Relaxed structures: Fm-3m LaH2(111) on P63/mcm Zr5Ge3(0001)

4 cells of LaH2(111) on 1 of Zr5Ge3(0001), with [1-10] along [11-20]; the film is strained by +0.9% and +0.9% in the plane and −0.1% along its normal. The learned potential PET-MAD placed the film on the substrate, for up to three pairs of terminations. DFT then relaxed up to 6 Å on each side of the interface, with the rest of the substrate held and the rest of the film rigid, and the same atoms of each slab alone.

The interface (15 Ge, 32 H, 16 La and 25 Zr atoms), relaxed in r2SCAN+rVV10:
88
Lattice="8.0616 0 0 -4.0308 6.9815 0 0 0 40.32" pbc="T T F"
Zr 4.03 2.328 7.279
Zr 0.001 4.653 7.279
Ge 4.882 0 8.509
Ge 1.59 2.753 8.51
Ge -2.44 4.226 8.51
Zr 2.012 0 8.82
Zr -1.006 1.746 8.821
Zr 3.022 5.234 8.819
Zr 4.031 2.327 10.035
Zr 0 4.654 10.033
Zr 6.009 0.001 11.43
Zr 1.026 1.78 11.429
Ge 6.489 2.721 11.435
Ge 2.459 4.261 11.436
Zr 5.054 5.204 11.427
Ge -0.892 6.98 11.436
Zr 4.031 2.327 12.845
Zr 0 4.654 12.845
Zr 2.047 0 14.243
Ge 4.935 0 14.243
Zr -1.024 1.773 14.243
Ge 1.563 2.708 14.243
Ge -2.468 4.274 14.243
Zr 3.007 5.209 14.243
Zr 4.033 2.308 15.674
Zr -0.014 4.659 15.673
Zr 0.989 1.746 16.936
Zr 5.03 5.181 17.033
Ge -0.923 6.979 17.044
Ge -1.579 2.738 17.056
Ge 2.434 4.211 17.084
Zr 1.983 6.965 17.114
Zr 4.07 2.191 18.629
Zr -0.023 4.791 18.648
Ge 1.525 2.712 19.529
Zr 1.71 0.037 19.679
Zr -0.971 1.741 19.656
Ge -2.443 4.268 19.82
Zr 3 5.025 19.768
Ge 1.026 6.969 20.087
H 1.541 0.309 21.727
H 3.168 4.18 21.688
La 1.303 2.697 22.549
La 5.279 2.717 22.52
H -0.734 3.806 22.643
La -0.601 6.084 22.594
La 3.376 6.38 22.651
H 3.263 1.537 23.326
H -0.659 1.652 23.424
H 1.431 4.978 23.395
H -2.726 5.064 23.385
H 5.322 0.418 23.568
H 1.332 2.745 25.038
H 5.374 2.765 24.993
H -0.678 6.192 25.029
H 3.368 6.236 25.089
La 3.342 1.561 25.798
La -2.692 5.074 25.827
La -0.659 1.581 25.851
La 1.365 5.05 25.853
H 1.34 0.412 26.621
H 5.371 0.412 26.621
H -0.675 3.902 26.621
H 3.356 3.902 26.621
H -0.675 1.575 28.263
H 3.356 1.575 28.263
H -2.69 5.066 28.263
H 1.34 5.066 28.263
La 1.342 0.411 29.068
La 5.373 0.411 29.068
La -0.673 3.902 29.068
La 3.357 3.902 29.068
H 1.34 2.741 29.904
H 5.371 2.741 29.904
H -0.676 6.232 29.904
H 3.355 6.232 29.904
H 1.331 0.407 31.549
H 5.362 0.407 31.549
H -0.684 3.898 31.549
H 3.346 3.898 31.549
La 1.34 2.736 32.243
La 5.37 2.736 32.243
La -0.676 6.227 32.243
La 3.355 6.227 32.243
H -0.678 1.575 33.118
H 3.352 1.575 33.118
H -2.694 5.065 33.118
H 1.337 5.065 33.118

The strained slab of Fm-3m LaH2(111) alone (32 H and 16 La atoms), relaxed in r2SCAN+rVV10:
48
Lattice="8.0616 0 0 -4.0308 6.9815 0 0 0 25.6" pbc="T T F"
H 1.363 0.411 7.115
H 5.394 0.411 7.115
H -0.652 3.902 7.115
H 3.378 3.902 7.115
La 1.363 2.738 8.02
La 5.394 2.738 8.02
La -0.652 6.228 8.02
La 3.379 6.228 8.02
H -0.649 1.572 8.703
H 3.382 1.572 8.703
H -2.664 5.063 8.703
H 1.367 5.063 8.703
H 1.367 2.736 10.355
H 5.398 2.736 10.355
H -0.648 6.227 10.355
H 3.383 6.227 10.355
La -0.641 1.569 11.161
La 3.389 1.569 11.161
La -2.657 5.06 11.161
La 1.374 5.06 11.161
H 1.363 0.412 11.976
H 5.393 0.412 11.976
H -0.653 3.903 11.976
H 3.378 3.903 11.976
H -0.653 1.576 13.618
H 3.378 1.576 13.618
H -2.668 5.066 13.618
H 1.363 5.066 13.618
La 1.364 0.412 14.423
La 5.395 0.412 14.423
La -0.651 3.902 14.423
La 3.38 3.902 14.423
H 1.362 2.741 15.259
H 5.393 2.741 15.259
H -0.653 6.232 15.259
H 3.377 6.232 15.259
H 1.353 0.407 16.904
H 5.384 0.407 16.904
H -0.662 3.898 16.904
H 3.369 3.898 16.904
La 1.362 2.737 17.598
La 5.393 2.737 17.598
La -0.654 6.227 17.598
La 3.377 6.227 17.598
H -0.656 1.575 18.473
H 3.375 1.575 18.473
H -2.671 5.066 18.473
H 1.359 5.066 18.473

The interface (15 Ge, 32 H, 16 La and 25 Zr atoms), relaxed in r2SCAN+rVV10:
88
Lattice="8.0616 0 0 -4.0308 6.9815 0 0 0 40.32" pbc="T T F"
Zr 0.008 4.654 7.101
Ge 1.553 2.762 8.381
Ge -2.413 4.254 8.369
Ge 0.869 6.943 8.38
Zr 1.997 0.006 8.587
Zr 7.061 1.725 8.588
Zr 3.036 5.244 8.59
Zr 4.03 2.326 9.625
Zr 0 4.657 9.855
Ge 3.145 0.024 11.197
Zr 1.014 1.779 11.211
Ge 6.465 2.717 11.194
Ge 2.478 4.243 11.199
Zr -3.003 5.215 11.204
Zr 1.983 6.975 11.21
Zr 4.031 2.327 12.619
Zr 0 4.654 12.619
Zr 2.047 0 14.017
Ge 4.935 0 14.017
Zr -1.024 1.773 14.017
Ge 1.563 2.708 14.017
Ge -2.468 4.274 14.017
Zr 3.007 5.209 14.017
Zr 4.035 2.324 15.431
Zr -0.006 4.654 15.414
Ge 3.124 0.026 16.814
Zr 1.011 1.756 16.831
Ge 6.48 2.691 16.811
Ge 2.476 4.245 16.817
Zr 5.055 5.199 16.835
Zr 1.975 6.978 16.824
Zr -0.014 4.652 18.135
Zr 4.035 2.327 18.35
Zr 2.031 0.036 19.558
Zr 7.016 1.741 19.557
Ge 1.576 2.751 19.645
Zr 3.047 5.233 19.567
Ge 0.878 6.967 19.649
Ge -2.446 4.254 19.655
Zr 0.006 4.654 20.794
H 2.096 0.817 21.616
H 6.314 1.431 21.62
H 3.674 4.785 21.615
La 4.031 2.338 21.976
La 0.211 2.23 22.758
La -2.213 5.709 22.761
La 1.993 6.053 22.768
H -0.013 4.657 22.854
H 3.911 0.172 23.421
H 5.96 3.327 23.415
H 2.202 3.531 23.416
H 8.042 0.015 23.55
H 4.034 2.347 25.13
H 0.01 2.347 25.166
H -2.012 5.822 25.177
H 2.006 5.838 25.175
La 4.01 0.078 25.894
La 2.069 3.494 25.893
La 6.011 3.465 25.89
La -0.004 0.018 25.962
H 2.017 1.178 26.713
H 6.048 1.178 26.713
H 0.001 4.669 26.713
H 4.032 4.669 26.713
H 0.002 0.014 28.356
H 4.032 0.014 28.356
H -2.014 3.505 28.356
H 2.017 3.505 28.356
La 2.018 1.179 29.161
La 6.049 1.179 29.161
La 0.003 4.67 29.161
La 4.034 4.67 29.161
H -0.001 2.342 29.997
H 4.03 2.342 29.997
H -2.016 5.833 29.997
H 2.015 5.833 29.997
H 2.016 1.167 31.641
H 6.047 1.167 31.641
H 0.001 4.658 31.641
H 4.032 4.658 31.641
La 0.003 2.34 32.336
La 4.034 2.34 32.336
La -2.012 5.83 32.336
La 2.019 5.83 32.336
H 0 0.011 33.211
H 4.031 0.011 33.211
H -2.015 3.502 33.211
H 2.016 3.502 33.211

The interface (15 Ge, 32 H, 16 La and 25 Zr atoms), relaxed in r2SCAN+rVV10:
88
Lattice="8.0616 0 0 -4.0308 6.9815 0 0 0 38.4" pbc="T T F"
Ge 1.561 2.698 6.5
Ge -2.471 4.28 6.502
Ge 0.918 6.981 6.504
Zr 2.023 0 6.553
Zr -1.01 1.754 6.555
Zr 3.017 5.227 6.557
Zr 4.03 2.327 7.681
Zr 0.001 4.654 7.678
Ge 3.156 0 9.201
Ge -1.579 2.736 9.2
Ge 2.452 4.249 9.203
Zr 6.038 0.002 9.268
Zr 1.011 1.754 9.265
Zr 5.04 5.232 9.264
Zr 4.033 2.328 10.625
Zr 0 4.654 10.626
Zr 2.047 0 12.033
Ge 4.935 0 12.033
Zr -1.024 1.773 12.033
Ge 1.563 2.708 12.033
Ge -2.468 4.274 12.033
Zr 3.007 5.209 12.033
Zr 4.031 2.327 13.432
Zr 0 4.654 13.432
Ge 3.135 0.005 14.837
Zr 1.016 1.753 14.829
Ge 6.491 2.704 14.831
Ge 2.469 4.247 14.848
Zr -2.998 5.199 14.828
Zr 1.981 6.979 14.819
Zr 0.007 4.647 16.201
Zr 4.042 2.313 16.264
Zr -0.982 1.74 17.508
Zr 3.058 5.256 17.548
Zr -1.985 6.969 17.544
Ge -2.428 4.235 17.705
Ge 0.908 6.96 17.707
Ge 1.601 2.763 17.754
Zr 0 4.668 18.966
Zr 4.099 2.288 19.097
H 2.575 1.378 20.253
H 3.902 4.09 20.303
H 5.591 1.434 20.411
H -0.071 4.63 20.973
La 3.862 6.952 21.013
La 1.919 3.394 21.424
La 5.958 3.523 21.483
La -0.037 6.949 21.506
H -0.12 2.156 22.075
H 2.061 5.787 22.097
H -2.231 5.917 22.079
H 3.961 2.299 22.23
H 3.929 6.953 23.658
H 1.931 3.462 23.838
H 5.955 3.465 23.872
H -0.103 6.955 23.886
La -0.09 2.26 24.558
La 3.942 2.296 24.645
La -2.143 5.811 24.565
La 1.954 5.802 24.565
H 1.918 1.138 25.396
H 5.949 1.138 25.396
H -0.097 4.629 25.396
H 3.934 4.629 25.396
H -0.097 2.301 27.039
H 3.934 2.301 27.039
H -2.112 5.792 27.039
H 1.918 5.792 27.039
La 1.92 1.137 27.844
La 5.951 1.137 27.844
La -0.095 4.628 27.844
La 3.936 4.628 27.844
H 1.918 3.467 28.68
H 5.949 3.467 28.68
H -0.098 6.958 28.68
H 3.933 6.958 28.68
H 1.909 1.133 30.324
H 5.94 1.133 30.324
H -0.106 4.624 30.324
H 3.924 4.624 30.324
La 1.918 3.462 31.018
La 5.949 3.462 31.018
La -0.098 6.953 31.018
La 3.933 6.953 31.018
H -0.1 2.301 31.893
H 3.93 2.301 31.893
H -2.116 5.792 31.893
H 1.915 5.792 31.893
